Relaxed point defects in PbMn2F6 (Pnma)

Each is one defect in a periodic cell, named by the atoms that it adds and removes. Nearby atoms may have rearranged, and its site needn't be the most stable one. Unless it was free, the lattice is the bulk crystal's, which may come from another functional.

One Mn vacancy (F48Mn15Pb8, net moment 3 μB), relaxed in r2SCAN+U:
71
Lattice="0 8.0022 -5.6723 0 -16.0044 0 -11.6776 0 0" pbc="T T T"
Mn -10.001 -8 -5.407
Mn -10.065 -4.059 -5.362
Pb -6.473 -1.942 -5.415
Mn -10.066 4.137 -5.404
Pb -6.353 6.031 -5.401
F -1.597 -2.032 -5.335
F -1.673 6.034 -5.226
F -3.463 0.515 -5.055
F -3.464 -7.468 -5.032
F -3.455 -4.527 -5.047
F -3.446 3.505 -5.042
F -10.236 5.903 -4.852
F -10.228 -2.372 -4.771
F -0.274 3.776 -4.402
F -0.239 -7.755 -4.316
F -0.28 -4.388 -4.32
F -6.121 0.234 -4.164
F -0.602 0.298 -4.155
F -6.118 3.749 -4.188
F -6.135 -7.75 -4.143
F -6.101 -4.336 -4.133
F -4.459 -10.001 -3.788
F -9.197 -4.549 -3.718
F -4.433 -2.001 -3.75
F -9.272 3.658 -3.72
F -9.306 -7.568 -3.498
F -7.507 -10.014 -3.259
F -7.495 -2.015 -3.174
Pb -0.498 -1.941 -3.195
Mn -4.189 -8.013 -3.143
Mn -4.16 -3.959 -3.14
Mn -4.157 -0.042 -3.134
F -9.434 0.437 -3.106
Mn -4.164 4.031 -3.139
Pb -0.591 -9.961 -3.009
Pb -11.165 1.843 -2.774
Mn -7.511 -12.019 -2.577
Mn -7.487 -4.032 -2.56
Mn -7.542 0.024 -2.561
Mn -7.526 -7.998 -2.498
F -4.157 2.002 -2.466
Pb -11.089 -6.154 -2.44
F -4.141 -5.99 -2.431
F -2.35 -11.506 -2.184
F -2.409 -8.552 -2.209
F -2.322 -3.487 -2.235
F -2.407 -0.585 -2.145
F -7.227 2.018 -1.972
F -7.266 -5.994 -1.908
F -5.575 -11.751 -1.551
F -5.505 -8.258 -1.5
F -5.56 -3.749 -1.509
F -5.568 -0.243 -1.518
F -11.553 -8.199 -1.429
F -11.415 -0.219 -1.281
F -11.276 -11.72 -1.163
F -11.264 -3.56 -1.215
F -1.349 -14.022 -0.965
F -1.323 -5.936 -0.935
F -8.331 -11.624 -0.691
F -8.077 -8.608 -0.661
F -8.325 -3.446 -0.706
F -8.199 -0.445 -0.571
Pb -5.35 -13.981 -0.301
F -10.011 -13.856 -0.253
Mn -1.659 -12.099 -0.27
Mn -1.661 -7.938 -0.287
Pb -5.333 -6.018 -0.285
Mn -1.696 -3.967 -0.309
Mn -1.687 0.044 -0.281
F -10.008 -5.604 -0.236
